Relaxed surfaces of Mn3CoSi4 (R3)

Miller indices refer to the conventional cell with roughly a = 6.3 Å, c = 7.7 Å. A slab's termination, or an adsorbate's site, needn't be the most stable one. Unless it was free, the lattice is the bulk crystal's, which may come from another functional.

A (10-11) slab (3 Co, 9 Mn and 12 Si atoms, net moment 21.7 μB), relaxed in r2SCAN with the first 8 atoms held:
24
Lattice="4.5134 0 0 -0.0157 4.5133 0 0 0 26.5324" pbc="T T F"
Si 3.224 0.122 11.734
Co 2.311 2.319 11.653
Si 0.111 2.397 12.56
Mn 1.027 0.061 12.671
Mn 3.325 1.023 13.912
Si 2.381 3.217 13.971
Si 0.998 1.002 14.861
Mn 0.041 3.325 14.879
Si 3.214 4.439 7.222
Co 2.326 2.222 7.412
Si 0.089 2.414 7.834
Mn 1.027 0.12 8.102
Mn 3.342 1.06 9.387
Si 2.383 3.266 9.486
Si 1.011 1.047 10.33
Mn 0.065 3.355 10.366
Co 2.307 2.298 16.163
Si 3.222 0.091 16.281
Si 0.106 2.36 17.077
Mn 1.017 0.046 17.171
Mn 3.314 0.982 18.49
Si 2.371 3.183 18.505
Si 1.048 1.099 19.424
Mn 0.054 3.363 19.431

A (10-11) slab (3 Co, 9 Mn and 12 Si atoms, net moment 21.2 μB), relaxed in r2SCAN with the first 8 atoms held:
24
Lattice="4.5134 0 0 -0.0157 4.5133 0 0 0 26.5785" pbc="T T F"
Mn 3.34 1.039 11.653
Si 2.396 3.233 11.712
Si 1.014 1.017 12.602
Mn 0.057 3.341 12.62
Co 2.311 2.319 13.908
Si 3.224 0.122 13.989
Si 0.111 2.397 14.814
Mn 1.027 0.061 14.925
Mn 3.401 1.18 7.134
Si 2.344 3.398 7.312
Si 1.11 1.085 7.88
Mn 0.089 3.398 8.11
Co 2.324 2.318 9.442
Si 3.24 0.127 9.49
Si 0.118 2.412 10.261
Mn 1.034 0.107 10.372
Mn 3.336 1.012 16.19
Si 2.375 3.219 16.258
Si 1.008 0.979 17.128
Mn 0.04 3.295 17.119
Co 2.336 2.259 18.381
Si 3.245 0.076 18.687
Si 0.078 2.195 19.313
Mn 0.998 4.425 19.453

A (11-20) slab (4 Co, 12 Mn and 16 Si atoms, net moment 30.8 μB), relaxed in r2SCAN with the first 12 atoms held:
32
Lattice="4.5134 0 0 -0.0315 6.3716 0 0 0 26.653" pbc="T T F"
Mn 1.043 2.434 11.655
Mn 3.34 3.993 11.85
Co 2.342 0.121 12.534
Si 1.014 4.649 12.534
Si 0.143 0.818 13.119
Si 2.412 2.397 13.534
Mn 0.073 3.117 14.099
Si 3.224 5 14.147
Mn 1.027 5.62 14.852
Mn 3.356 0.807 15.047
Si 1.03 1.464 15.731
Co 2.326 3.307 15.731
Si 2.405 2.806 7.062
Mn 0.147 3.077 7.719
Si 3.265 4.996 7.713
Mn 1.037 5.583 8.383
Mn 3.289 0.881 8.528
Si 1.003 1.445 9.262
Co 2.319 3.314 9.417
Si 0.125 4.043 9.948
Si 2.395 5.589 10.323
Mn 0.063 6.331 10.888
Si 3.249 1.81 10.955
Si 0.112 3.983 16.345
Si 2.404 5.554 16.685
Mn 0.072 6.277 17.225
Si 3.219 1.818 17.455
Mn 1.003 2.325 18.211
Mn 3.336 4.093 18.373
Co 2.259 0.101 18.775
Si 1.046 4.566 19.096
Si 4.462 0.293 19.583

A (01-12) slab (4 Co, 12 Mn and 16 Si atoms, net moment 29.4 μB), relaxed in r2SCAN with the first 12 atoms held:
32
Lattice="4.5134 0 0 0 6.394 0 0 0 26.6724" pbc="T T F"
Mn 0.041 1.633 11.628
Co 2.295 0 11.819
Mn 3.309 3.882 12.504
Si 0.095 5.809 12.516
Si 0.982 3.197 13.161
Si 3.193 1.584 13.512
Mn 0.996 0.879 14.131
Si 2.365 5.394 14.094
Mn 0.026 4.83 14.814
Co 2.279 3.197 15.004
Mn 3.293 0.685 15.69
Si 0.08 2.612 15.701
Si 3.481 2.016 7.23
Mn 1.171 1.05 7.682
Si 2.336 5.321 7.818
Mn 0.06 4.814 8.392
Co 2.314 3.241 8.736
Mn 3.347 0.653 9.288
Si 0.128 2.617 9.336
Si 1.018 0.009 9.951
Si 3.214 4.793 10.323
Si 2.382 2.183 10.879
Mn 1.003 4.087 10.955
Si 0.945 6.372 16.327
Si 3.203 4.763 16.716
Mn 0.983 4.077 17.285
Si 2.365 2.201 17.373
Mn 0.052 1.689 18.127
Co 2.269 6.387 18.051
Si 0.065 5.799 18.839
Mn 3.104 3.902 18.961
Si 0.819 3.563 19.672

A (3-1-21) slab (6 Co, 18 Mn and 24 Si atoms, net moment 46.2 μB), relaxed in r2SCAN with the first 16 atoms held:
48
Lattice="4.5134 0 0 0.0472 10.078 0 0 0 24.9891" pbc="T T F"
Mn 0.089 1.598 11.234
Si 1.061 6.683 11.182
Mn 1.09 9.063 11.314
Si 0.158 4.088 11.434
Si 2.428 2.459 11.541
Mn 3.388 7.523 11.624
Co 2.358 4.934 11.767
Si 3.287 9.874 11.785
Si 1.03 0.64 13.204
Mn 1.059 3.02 13.335
Mn 0.104 5.633 13.255
Si 0.174 8.123 13.455
Mn 3.356 1.48 13.645
Si 2.444 6.495 13.563
Si 3.256 3.831 13.807
Co 2.374 8.97 13.789
Si 1.076 8.549 6.996
Mn 0.164 3.656 7.115
Mn 1.067 0.9 7.19
Si 4.513 6.218 7.318
Si 2.477 4.528 7.396
Mn 3.369 9.379 7.474
Si 3.249 1.774 7.696
Co 2.305 6.904 7.897
Si 1.121 2.665 9.093
Mn 0.107 7.666 9.238
Mn 1.074 5.045 9.268
Si 0.089 0.04 9.396
Si 2.435 8.517 9.535
Mn 3.412 3.465 9.582
Co 2.328 0.88 9.758
Si 3.283 5.81 9.751
Si 1.072 4.688 15.216
Mn 0.125 9.664 15.303
Mn 1.059 7.056 15.381
Si 0.115 2.062 15.489
Si 2.39 0.459 15.601
Mn 3.387 5.491 15.668
Co 2.32 2.913 15.795
Si 3.291 7.865 15.796
Mn 0.108 3.675 17.309
Mn 0.971 0.985 17.425
Si 0.996 8.669 17.417
Si 0.079 6.241 17.647
Co 2.339 6.883 17.588
Si 2.365 4.517 17.673
Mn 3.274 9.496 17.828
Si 3.143 1.912 17.872

A (11-23) slab (6 Co, 18 Mn and 24 Si atoms, net moment 45.6 μB), relaxed in r2SCAN with the first 16 atoms held:
48
Lattice="4.5134 0 0 0.0157 10.1063 0 0 0 25.0064" pbc="T T F"
Mn 3.325 4.455 11.201
Si 2.396 9.428 11.171
Co 2.311 7.055 11.342
Si 3.209 1.957 11.433
Si 0.998 3.598 11.608
Mn 0.057 8.665 11.676
Mn 1.012 1.093 11.799
Si 0.111 6.281 11.82
Mn 3.309 0.417 13.217
Si 2.381 5.389 13.187
Co 2.295 3.017 13.358
Si 3.209 8.025 13.448
Si 0.998 9.666 13.624
Mn 0.041 4.626 13.692
Si 0.095 2.242 13.835
Mn 1.012 7.161 13.814
Mn 3.106 2.42 7.029
Si 2.425 7.256 7.161
Si 3.36 0.036 7.405
Si 0.889 1.675 7.513
Co 2.399 4.981 7.514
Mn 0.135 6.558 7.597
Si 0.194 4.155 7.666
Mn 1.15 9.218 7.716
Mn 3.393 8.503 9.133
Si 2.387 3.359 9.176
Co 2.271 1.02 9.324
Si 3.243 6.014 9.429
Si 1.06 7.64 9.564
Mn 0.049 2.613 9.68
Si 0.095 0.233 9.802
Mn 1.01 5.137 9.779
Si 2.382 1.335 15.233
Mn 3.274 6.504 15.248
Co 2.278 9.06 15.362
Si 3.252 3.976 15.495
Si 0.949 5.634 15.611
Mn 0.053 0.601 15.726
Mn 1.031 3.115 15.854
Si 0.066 8.323 15.873
Co 2.278 5.098 17.249
Mn 3.344 2.416 17.321
Si 2.323 7.457 17.391
Si 3.069 9.946 17.444
Si 1.095 1.654 17.771
Mn 0.032 6.676 17.778
Si 0.106 4.302 17.88
Mn 0.84 9.337 17.895

A (0001) slab (4 Co, 12 Mn and 16 Si atoms, net moment 31.2 μB), relaxed in r2SCAN with the first 14 atoms held:
32
Lattice="6.394 0 0 3.197 5.5374 0 0 0 24.324" pbc="T T F"
Mn 2.512 0.435 10.538
Mn 4.761 1.958 10.538
Mn 2.318 3.144 10.538
Si 6.979 1.492 11.295
Si 4.197 4.285 11.295
Si 8.007 5.298 11.295
Co 6.394 3.692 11.991
Si 3.197 1.846 12.333
Mn 1.564 0.112 13.135
Mn 5.515 1.299 13.135
Mn 2.512 4.127 13.135
Si 7.394 2.44 13.892
Si 4.81 3.452 13.892
Si 6.979 5.183 13.892
Si 0 0 7.086
Mn 5.759 2.26 7.901
Mn 7.951 3.858 7.901
Mn 5.472 4.957 7.901
Si 4.238 0.583 8.641
Si 1.583 1.575 8.641
Si 3.77 3.379 8.641
Co 0 0 9.507
Si 6.394 3.692 9.742
Co 3.197 1.846 14.583
Si 0 0 14.827
Mn 5.737 2.288 15.796
Mn 7.938 3.825 15.796
Mn 5.507 4.962 15.796
Si 4.194 0.625 16.568
Si 1.641 1.592 16.568
Si 3.756 3.32 16.568
Co 0 0 16.909

A (2-1-13) slab (6 Co, 18 Mn and 24 Si atoms, net moment 44.7 μB), relaxed in r2SCAN with the first 20 atoms held:
48
Lattice="4.5134 0 0 -0.0157 10.1063 0 0 0 27.5477" pbc="T T F"
Mn 0.057 0.502 11.384
Mn 3.325 2.913 11.506
Mn 1.012 6.644 11.981
Co 2.295 9.119 12.079
Si 0.998 2.47 12.345
Si 2.381 4.85 12.538
Si 0.095 8.784 12.925
Si 3.209 1.05 13.187
Mn 0.041 4.54 13.399
Mn 3.309 6.951 13.522
Mn 1.012 0.576 13.997
Co 2.295 3.051 14.095
Si 0.982 6.508 14.361
Si 2.365 8.888 14.554
Si 0.095 2.716 14.941
Si 3.193 5.088 15.202
Mn 0.026 8.579 15.415
Mn 3.309 0.883 15.537
Mn 0.996 4.615 16.012
Co 2.279 7.089 16.111
Si 3.428 9.596 7.133
Mn 1.133 8.876 7.89
Co 2.283 1.101 8.263
Si 2.352 6.861 8.642
Si 0.039 0.918 8.747
Si 3.244 3.081 9.119
Mn 0.078 6.575 9.323
Mn 3.349 8.977 9.514
Mn 1.049 2.689 9.964
Co 2.332 5.075 10.104
Si 1.009 8.554 10.333
Si 2.383 0.816 10.538
Si 0.107 4.74 10.843
Si 3.215 7.099 11.161
Si 0.968 0.407 16.356
Si 2.408 2.858 16.687
Si 0.071 6.746 16.929
Si 3.182 9.091 17.233
Mn 0.094 2.521 17.542
Mn 3.299 4.917 17.567
Co 2.286 0.949 18.009
Mn 0.946 8.648 17.974
Si 0.986 4.619 18.47
Si 2.297 6.818 18.559
Si 0.041 0.604 18.95
Mn -0.01 6.701 19.493
Mn 2.984 8.95 19.65
Si 0.705 8.911 20.463
